Relaxed structures: Pnma GeSe(100) on Pbcn MgTe2O5(010)

5 cells of GeSe(100) on 2 of MgTe2O5(010), with [011] along [001]; the film is strained by +0.4% and −1.3% in the plane and +0.3% along its normal. The learned potential PET-MAD placed the film on the substrate, for up to three pairs of terminations. DFT then relaxed up to 6 Å on each side of the interface, with the rest of the substrate held and the rest of the film rigid, and the same atoms of each slab alone.

The interface (50 Ge, 16 Mg, 80 O, 50 Se and 32 Te atoms), relaxed in r2SCAN+rVV10:
228
Lattice="5.9394 0 0 0 14.4342 0 0 0 60.48" pbc="T T F"
O 0.073 1.145 6.502
O 2.891 6.09 6.507
O 0.073 8.362 6.502
O 2.891 13.307 6.507
O 1.482 3.613 6.553
O 1.482 10.83 6.553
Mg 4.453 0.008 6.858
Mg 4.453 7.225 6.858
Te 0.037 2.694 7.52
Te 2.926 4.534 7.513
Te 0.037 9.911 7.52
Te 2.926 11.751 7.513
O 3.909 1.411 8.127
O 4.997 5.818 8.122
O 3.909 8.628 8.127
O 4.997 13.036 8.122
O 1.053 2.221 9.052
O 1.913 4.995 9.052
O 1.053 9.438 9.052
O 1.913 12.212 9.052
Te 2.944 0.961 9.668
Te 0.027 6.255 9.665
Te 2.944 8.178 9.668
Te 0.027 13.472 9.665
O 4.457 0.005 10.594
O 3.236 2.546 10.606
O 5.671 4.669 10.602
O 4.457 7.222 10.594
O 3.236 9.764 10.606
O 5.671 11.886 10.602
Mg 1.484 3.606 10.66
Mg 1.484 10.823 10.66
O 1.485 0 11.946
Mg 4.455 3.609 11.893
O 1.485 7.217 11.946
Mg 4.455 10.826 11.893
O 0.295 2.534 11.993
O 2.674 4.683 11.993
O 0.295 9.751 11.993
O 2.674 11.9 11.993
Te 0.035 0.96 12.935
Te 2.935 6.257 12.935
Te 0.035 8.177 12.935
Te 2.935 13.474 12.935
O 4.059 2.232 13.461
O 4.85 4.985 13.461
O 4.059 9.449 13.461
O 4.85 12.202 13.461
O 1.09 1.376 14.423
O 1.88 5.841 14.423
O 1.09 8.594 14.423
O 1.88 13.058 14.423
Te 3.004 2.648 14.948
Te 5.905 4.569 14.948
Te 3.004 9.865 14.948
Te 5.905 11.786 14.948
O 3.265 1.075 15.89
O 4.455 3.609 15.937
O 5.644 6.142 15.89
O 3.265 8.292 15.89
O 4.455 10.826 15.937
O 5.644 13.359 15.89
Mg 1.485 0 15.99
Mg 1.485 7.217 15.99
Mg 4.455 0 17.186
O 1.485 3.609 17.239
Mg 4.455 7.217 17.186
O 1.485 10.826 17.239
O 0.295 1.075 17.286
O 2.674 6.142 17.286
O 0.295 8.292 17.286
O 2.674 13.359 17.286
Te 0.035 2.648 18.229
Te 2.935 4.569 18.229
Te 0.035 9.865 18.229
Te 2.935 11.786 18.229
O 4.059 1.376 18.754
O 4.85 5.841 18.754
O 4.059 8.594 18.754
O 4.85 13.058 18.754
O 1.09 2.232 19.716
O 1.88 4.985 19.716
O 1.09 9.449 19.716
O 1.88 12.202 19.716
Te 3.004 0.96 20.241
Te 5.905 6.257 20.241
Te 3.004 8.177 20.241
Te 5.905 13.474 20.241
O 4.455 0 21.231
O 3.265 2.534 21.184
O 5.644 4.683 21.184
O 4.455 7.217 21.231
O 3.265 9.751 21.184
O 5.644 11.9 21.184
Mg 1.485 3.609 21.284
Mg 1.485 10.826 21.284
Mg 4.454 3.606 22.495
Mg 4.458 10.823 22.512
O 0.276 2.53 22.579
O 2.682 4.675 22.601
O 1.488 7.213 22.617
O 0.286 9.754 22.602
O 2.694 11.892 22.595
O 1.486 14.43 22.584
Te 5.92 0.951 23.505
Te 2.993 6.251 23.538
Te 5.938 8.175 23.54
Te 2.978 13.478 23.515
O 3.989 2.202 24.065
O 4.899 4.961 24.067
O 4.017 9.463 24.105
O 4.926 12.229 24.091
O 0.932 1.396 25.05
O 2.048 5.81 25.089
O 0.964 8.618 25.08
O 2.018 13.045 25.059
Te 2.986 2.708 25.57
Te 5.879 4.545 25.623
Te 3.013 9.888 25.639
Te 5.905 11.739 25.616
Mg 1.48 0.012 26.385
Mg 1.494 7.211 26.42
O 4.429 3.604 26.522
O 5.728 6.153 26.513
O 3.084 1.167 26.602
O 3.162 8.307 26.587
O 4.446 10.86 26.559
O 5.815 13.3 26.622
Ge 0.908 4.195 29.15
Ge 4.419 7.082 29.132
Ge 2.119 10.019 29.182
Ge 5.536 12.791 29.203
Se 5.764 0.916 29.27
Ge 3.227 1.288 29.253
Se 1.047 6.741 29.311
Se 2.198 12.552 29.302
Se 3.388 3.842 29.448
Se 4.597 9.609 29.468
Se 0.408 3.839 31.598
Se 1.633 9.654 31.644
Se 4.042 6.732 31.664
Se 2.813 0.965 31.78
Ge 0.286 1.289 31.79
Ge 1.547 7.125 31.841
Se 5.171 12.516 31.766
Ge 3.843 4.209 31.929
Ge 2.66 12.878 31.865
Ge 5.042 9.98 31.955
Ge 4.206 2.058 34.655
Ge 1.83 4.944 34.655
Ge 5.394 7.831 34.655
Ge 3.018 10.718 34.655
Ge 0.642 13.605 34.655
Se 1.699 2.427 34.932
Se 5.262 5.314 34.932
Se 2.886 8.2 34.932
Se 0.511 11.087 34.932
Se 4.074 13.974 34.932
Se 4.666 2.427 37.159
Se 2.291 5.313 37.159
Se 5.854 8.2 37.159
Se 3.478 11.087 37.159
Se 1.103 13.974 37.159
Ge 1.231 2.058 37.435
Ge 4.795 4.945 37.435
Ge 2.419 7.832 37.435
Ge 0.043 10.719 37.435
Ge 3.607 13.606 37.435
Ge 3.262 1.304 40.123
Ge 0.886 4.19 40.123
Ge 4.45 7.077 40.123
Ge 2.074 9.964 40.123
Ge 5.638 12.851 40.123
Se 5.77 0.93 40.404
Se 3.394 3.817 40.404
Se 1.019 6.704 40.404
Se 4.582 9.591 40.404
Se 2.207 12.477 40.404
Se 2.803 0.931 42.624
Se 0.428 3.818 42.624
Se 3.991 6.705 42.624
Se 1.615 9.592 42.624
Se 5.179 12.479 42.624
Ge 0.296 1.301 42.904
Ge 3.86 4.188 42.904
Ge 1.484 7.075 42.904
Ge 5.048 9.962 42.904
Ge 2.672 12.849 42.904
Ge 4.206 2.058 45.592
Ge 1.83 4.944 45.592
Ge 5.394 7.831 45.592
Ge 3.018 10.718 45.592
Ge 0.642 13.605 45.592
Se 1.699 2.427 45.868
Se 5.262 5.314 45.868
Se 2.886 8.2 45.868
Se 0.511 11.087 45.868
Se 4.074 13.974 45.868
Se 4.666 2.427 48.096
Se 2.291 5.313 48.096
Se 5.854 8.2 48.096
Se 3.478 11.087 48.096
Se 1.103 13.974 48.096
Ge 1.231 2.058 48.372
Ge 4.795 4.945 48.372
Ge 2.419 7.832 48.372
Ge 0.043 10.719 48.372
Ge 3.607 13.606 48.372
Ge 3.24 1.315 51.197
Ge 0.864 4.202 51.197
Ge 4.428 7.089 51.197
Ge 2.052 9.976 51.197
Ge 5.616 12.863 51.197
Se 5.76 0.959 51.42
Se 3.384 3.846 51.42
Se 1.008 6.732 51.42
Se 4.572 9.619 51.42
Se 2.196 12.506 51.42
Se 2.777 0.946 53.677
Se 0.401 3.833 53.677
Se 3.965 6.72 53.677
Se 1.589 9.607 53.677
Se 5.152 12.494 53.677
Ge 0.258 1.301 53.894
Ge 3.822 4.187 53.894
Ge 1.446 7.074 53.894
Ge 5.009 9.961 53.894
Ge 2.634 12.848 53.894

The strained slab of Pnma GeSe(100) alone (50 Ge and 50 Se atoms), relaxed in r2SCAN+rVV10:
100
Lattice="5.9394 0 0 0 14.4342 0 0 0 38.4" pbc="T T F"
Ge 3.202 1.242 6.858
Ge 0.827 4.128 6.858
Ge 4.39 7.015 6.858
Ge 2.014 9.902 6.858
Ge 5.578 12.789 6.858
Se 5.717 0.887 7.058
Se 3.342 3.774 7.058
Se 0.966 6.661 7.058
Se 4.529 9.548 7.058
Se 2.154 12.435 7.058
Se 2.756 0.896 9.331
Se 0.38 3.783 9.331
Se 3.944 6.67 9.331
Se 1.568 9.557 9.331
Se 5.132 12.443 9.331
Ge 0.239 1.25 9.548
Ge 3.802 4.137 9.548
Ge 1.427 7.023 9.548
Ge 4.99 9.91 9.548
Ge 2.615 12.797 9.548
Ge 4.156 1.997 12.339
Ge 1.78 4.884 12.339
Ge 5.344 7.771 12.339
Ge 2.968 10.658 12.339
Ge 0.592 13.544 12.339
Se 1.648 2.366 12.615
Se 5.212 5.253 12.615
Se 2.836 8.14 12.615
Se 0.46 11.027 12.615
Se 4.024 13.914 12.615
Se 4.616 2.366 14.843
Se 2.24 5.253 14.843
Se 5.804 8.14 14.843
Se 3.428 11.027 14.843
Se 1.052 13.914 14.843
Ge 1.181 1.998 15.119
Ge 4.744 4.885 15.119
Ge 2.369 7.772 15.119
Ge 5.932 10.658 15.119
Ge 3.556 13.545 15.119
Ge 3.212 1.243 17.807
Ge 0.836 4.13 17.807
Ge 4.399 7.017 17.807
Ge 2.024 9.904 17.807
Ge 5.587 12.791 17.807
Se 5.72 0.87 18.088
Se 3.344 3.757 18.088
Se 0.968 6.643 18.088
Se 4.532 9.53 18.088
Se 2.156 12.417 18.088
Se 2.753 0.871 20.307
Se 0.377 3.758 20.307
Se 3.941 6.645 20.307
Se 1.565 9.531 20.307
Se 5.129 12.418 20.307
Ge 0.246 1.241 20.587
Ge 3.81 4.128 20.587
Ge 1.434 7.014 20.587
Ge 4.998 9.901 20.587
Ge 2.622 12.788 20.587
Ge 4.156 1.997 23.275
Ge 1.78 4.884 23.275
Ge 5.344 7.771 23.275
Ge 2.968 10.658 23.275
Ge 0.592 13.544 23.275
Se 1.648 2.366 23.552
Se 5.212 5.253 23.552
Se 2.836 8.14 23.552
Se 0.46 11.027 23.552
Se 4.024 13.914 23.552
Se 4.616 2.366 25.78
Se 2.24 5.253 25.78
Se 5.804 8.14 25.78
Se 3.428 11.027 25.78
Se 1.052 13.914 25.78
Ge 1.181 1.998 26.055
Ge 4.744 4.885 26.055
Ge 2.369 7.772 26.055
Ge 5.932 10.658 26.055
Ge 3.556 13.545 26.055
Ge 3.19 1.255 28.881
Ge 0.814 4.142 28.881
Ge 4.378 7.029 28.881
Ge 2.002 9.915 28.881
Ge 5.566 12.802 28.881
Se 5.709 0.898 29.104
Se 3.334 3.785 29.104
Se 0.958 6.672 29.104
Se 4.521 9.559 29.104
Se 2.146 12.446 29.104
Se 2.727 0.886 31.361
Se 0.351 3.773 31.361
Se 3.914 6.66 31.361
Se 1.539 9.546 31.361
Se 5.102 12.433 31.361
Ge 0.208 1.24 31.578
Ge 3.771 4.127 31.578
Ge 1.396 7.014 31.578
Ge 4.959 9.901 31.578
Ge 2.583 12.788 31.578
